Relaxed structures from a DFT study of the aqueous equilibrium [Hg(H2O)6]²⁺ + C2H4NO2⁻ ⇌ [Hg(C2H5NO2)(OH)(H2O)]⁺ + 4 H2O; ligand, in any protonation state: glycinate

They can include metastable forms and fragments. Learned potentials proposed many of the starting structures.

A dissolved species (2 C, 6 H, 1 Hg, 1 N and 3 O atoms, charge +1, singlet), relaxed in B3LYP-D4 in a continuum of water:
13
pbc="F F F"
Hg -0.505 -0.441 -1.825
N 1.083 0.206 -0.598
C 0.926 0.007 0.856
C -0.448 0.415 1.339
O -1.395 0.621 0.601
O -0.504 0.493 2.658
H 1.221 1.204 -0.805
H 1.937 -0.269 -0.911
H 1.693 0.578 1.398
H 1.062 -1.059 1.092
O -2.021 -1.032 -2.978
H -1.41 0.718 2.948
H -1.64 -1.44 -3.774

A dissolved species (2 C, 8 H, 1 Hg, 1 N and 4 O atoms, charge +1, singlet), relaxed in B3LYP-D4 in a continuum of water:
16
pbc="F F F"
Hg 0.631 0.124 2.2
N 1.269 -0.367 -2.396
C -0.166 -0.155 -2.079
C -0.432 0.002 -0.59
O -1.586 0.189 -0.213
O 0.628 -0.082 0.151
H 1.852 0.424 -2.086
H 1.402 -0.471 -3.412
H -0.737 -1.015 -2.455
H -0.508 0.749 -2.599
O 0.815 0.311 4.182
O -2.114 0.045 2.499
H 1.64 -1.215 -1.946
H 1.764 0.39 4.375
H -2.105 0.154 1.522
H -2.351 0.918 2.848

A dissolved species (2 C, 6 H, 1 Hg, 1 N and 3 O atoms, charge +1, singlet), relaxed in B3LYP-D4 in a continuum of water:
13
pbc="F F F"
Hg -1.011 0.946 -2.323
N 0.775 0.17 1.956
C 0.541 -1.05 1.143
C -0.029 -0.755 -0.234
O -0.255 -1.676 -1.01
O -0.237 0.506 -0.476
H -0.095 0.697 2.119
H 1.443 0.811 1.505
H -0.159 -1.7 1.685
H 1.496 -1.58 1.028
O -1.763 1.373 -4.114
H -1.866 2.339 -4.157
H 1.161 -0.08 2.878

A dissolved species (2 C, 8 H, 1 Hg, 1 N and 4 O atoms, charge +1, singlet), relaxed in B3LYP-D4 in a continuum of water:
16
pbc="F F F"
Hg 0.644 -2.05 0.766
N -0.651 2.255 -0.625
C -0.651 2.062 0.847
C -0.232 0.662 1.265
O 0.052 -0.133 0.278
O -0.186 0.373 2.455
H -1.297 1.606 -1.096
H 0.283 2.105 -1.033
H -1.663 2.261 1.223
H 0.039 2.79 1.293
O 0.489 -2.499 -1.9
O 1.244 -3.866 1.362
H 1.232 -4.432 0.573
H 1.385 -2.691 -2.219
H -0.944 3.213 -0.866
H 0.257 -1.657 -2.323

A dissolved species with 12 outer waters (2 C, 30 H, 1 Hg, 1 N and 15 O atoms, charge +1, singlet), relaxed in B3LYP-D4 in a continuum of water:
49
pbc="F F F"
Hg -0.21 -0.37 -2.362
N 1.561 0.593 -1.777
C 1.746 0.699 -0.322
C 0.482 1.15 0.373
O -0.55 1.399 -0.243
O 0.6 1.221 1.674
H 1.556 1.549 -2.186
H 2.337 0.032 -2.178
H 2.549 1.417 -0.093
H 2.038 -0.276 0.091
O -1.892 -1.32 -2.916
H -0.312 1.407 2.129
H -1.575 -2.187 -3.266
O -2.857 -1.862 -0.449
H -3.511 -2.576 -0.447
H -2.619 -1.703 -1.405
O 1.328 -3.378 -1.796
H 1.698 -4.212 -1.468
H 0.82 -2.989 -1.036
O -1.236 4.159 1.732
H -1.414 3.346 2.246
H -1.323 4.883 2.37
O 0.597 -1.464 2.72
H 0.945 -0.581 2.498
H 1.358 -1.967 3.05
O -1.659 1.545 2.835
H -2.297 1.162 2.183
H -1.587 0.873 3.561
O -0.14 -2.116 0.073
H 0.101 -1.933 1.006
H -1.122 -2.129 0.031
O 3.249 -1.553 -2.651
H 4.066 -1.713 -2.157
H 2.615 -2.236 -2.327
O 1.268 3.378 -2.302
H 1.956 3.916 -2.721
H 1.21 3.713 -1.374
O -1.301 -0.537 4.556
H -0.878 -0.345 5.407
H -0.6 -0.958 4.008
O 1.141 4.298 0.306
H 0.303 4.207 0.821
H 1.807 3.835 0.837
O -3.095 0.702 0.645
H -3.13 -0.237 0.356
H -2.273 1.032 0.229
O -0.659 -3.702 -3.714
H -1.155 -4.508 -3.508
H 0.062 -3.665 -3.041

A dissolved species with 12 outer waters (2 C, 30 H, 1 Hg, 1 N and 15 O atoms, charge +1, singlet), relaxed in B3LYP-D4 in a continuum of water:
49
pbc="F F F"
Hg -0.245 0.533 -1.907
N 0.815 -0.653 2.415
C 1.607 -1.434 1.443
C 1.327 -1.013 0.01
O 1.734 -1.701 -0.932
O 0.646 0.073 -0.1
H -0.199 -0.725 2.19
H 1.087 0.355 2.383
H 1.366 -2.5 1.548
H 2.678 -1.3 1.652
O -1.211 0.869 -3.646
H -1.032 1.813 -3.858
H 0.973 -1.009 3.383
O -1.871 -1.773 -1.127
H -1.607 -2.675 -1.427
H -2.526 -1.429 -1.777
O -0.329 3.358 0.823
H -1.074 2.738 0.611
H -0.733 4.169 1.166
O 1.524 -4.445 -0.886
H 1.704 -3.478 -0.822
H 1.567 -4.768 0.027
O 3.237 1.939 -0.25
H 4.006 2.523 -0.168
H 2.794 1.974 0.63
O -1.038 -4.283 -1.887
H -1.581 -4.988 -1.505
H -0.137 -4.412 -1.5
O 1.701 2.036 2.083
H 0.949 2.569 1.719
H 2.028 2.531 2.849
O 1.045 3.047 -1.566
H 1.893 2.68 -1.224
H 0.541 3.281 -0.754
O -2.104 1.505 0.048
H -2.13 0.7 0.62
H -3.023 1.694 -0.19
O -1.884 -0.877 1.403
H -2.625 -1.243 1.908
H -1.909 -1.327 0.516
O -0.279 3.513 -3.948
H 0.239 3.417 -3.115
H -0.91 4.226 -3.771
O 1.347 -1.681 5.015
H 1.237 -1.033 5.73
H 0.764 -2.416 5.263
O -3.464 -0.522 -3.055
H -4.155 0.047 -2.686
H -2.74 0.095 -3.336

A dissolved species with 12 outer waters (2 C, 32 H, 1 Hg, 1 N and 16 O atoms, charge +1, singlet), relaxed in B3LYP-D4 in a continuum of water:
52
pbc="F F F"
Hg 1.786 -0.323 1.736
N -1.067 2.911 0.101
C -0.507 3.326 1.407
C 0.376 2.247 2.019
O 0.347 1.126 1.382
O 1.039 2.493 3.026
H -1.724 2.098 0.223
H -0.305 2.624 -0.556
H -1.331 3.553 2.098
H 0.094 4.235 1.272
O 1.048 -0.758 -0.827
O 3.208 -1.695 2.222
H 3.408 -2.193 1.412
H 1.503 -1.021 -1.666
H -1.592 3.683 -0.327
H 0.097 -0.993 -0.926
O -2.114 0.093 3.216
H -1.456 -0.644 3.162
H -2.856 -0.267 3.724
O 2.028 1.571 -3.997
H 2.842 2.022 -4.273
H 1.398 1.736 -4.717
O -2.716 0.722 0.625
H -2.556 0.491 1.576
H -3.689 0.839 0.524
O -0.286 -1.877 2.84
H -0.545 -2.481 2.102
H 0.366 -2.374 3.385
O 0.97 -2.925 -4.821
H 0.086 -2.614 -5.069
H 1.412 -3.099 -5.667
O -1.661 -1.267 -0.86
H -2.097 -0.537 -0.342
H -2.167 -1.356 -1.681
O 1.864 -3.073 4.131
H 1.945 -4.03 4.006
H 2.44 -2.666 3.431
O -5.444 1.035 0.328
H -5.711 1.965 0.252
H -5.788 0.618 -0.478
O 2.354 -1.141 -3.187
H 1.866 -1.731 -3.805
H 2.253 -0.236 -3.552
O 1.176 1.931 -1.343
H 1.436 1.951 -2.289
H 1.065 0.966 -1.143
O -1.107 -3.428 0.725
H -1.337 -2.701 0.096
H -0.356 -3.883 0.316
O 3.325 1.786 0.449
H 4.054 1.365 -0.03
H 2.626 1.925 -0.231

A dissolved species with 12 outer waters (2 C, 32 H, 1 Hg, 1 N and 16 O atoms, charge +1, singlet), relaxed in B3LYP-D4 in a continuum of water:
52
pbc="F F F"
Hg 0.613 -1.072 0.248
N 0.71 -0.622 -1.819
C -0.446 0.045 -2.429
C -1.771 -0.355 -1.809
O -1.867 -1.031 -0.793
O -2.8 0.132 -2.462
H 0.931 -1.526 -2.276
H 1.557 -0.042 -1.906
H -0.484 -0.16 -3.509
H -0.353 1.133 -2.299
O 0.802 -1.649 2.181
O -0.217 1.486 0.565
H -3.678 0.045 -1.913
H 1.468 -2.378 2.151
H 0.67 1.791 0.858
H -0.76 1.344 1.376
O 2.45 1.883 1.202
H 2.86 2.734 1.418
H 2.434 1.361 2.05
O 3.323 0.471 -0.992
H 3.083 1.007 -0.195
H 4.07 0.932 -1.402
O 2.123 0.362 3.402
H 1.64 -0.407 2.991
H 2.923 -0.02 3.792
O 1.86 -3.182 -2.5
H 2.588 -2.917 -1.889
H 2.282 -3.278 -3.367
O -1.986 3.305 -0.584
H -2.091 3.17 -1.552
H -1.267 2.697 -0.297
O -2.546 2.866 -3.293
H -1.818 2.978 -3.924
H -2.65 1.899 -3.2
O 2.839 -3.472 1.706
H 3.558 -3.435 2.354
H 3.194 -3.018 0.905
O 3.704 -2.234 -0.64
H 3.628 -1.25 -0.723
H 4.634 -2.439 -0.82
O -3.924 1.859 0.765
H -3.341 1.448 1.443
H -3.303 2.424 0.242
O -1.686 -1.711 3.153
H -1.681 -1.921 4.099
H -0.739 -1.797 2.857
O -4.91 0.162 -1.054
H -5.13 -0.686 -0.637
H -4.586 0.753 -0.313
O -2.009 0.921 2.582
H -1.929 -0.033 2.85
H -1.976 1.429 3.406
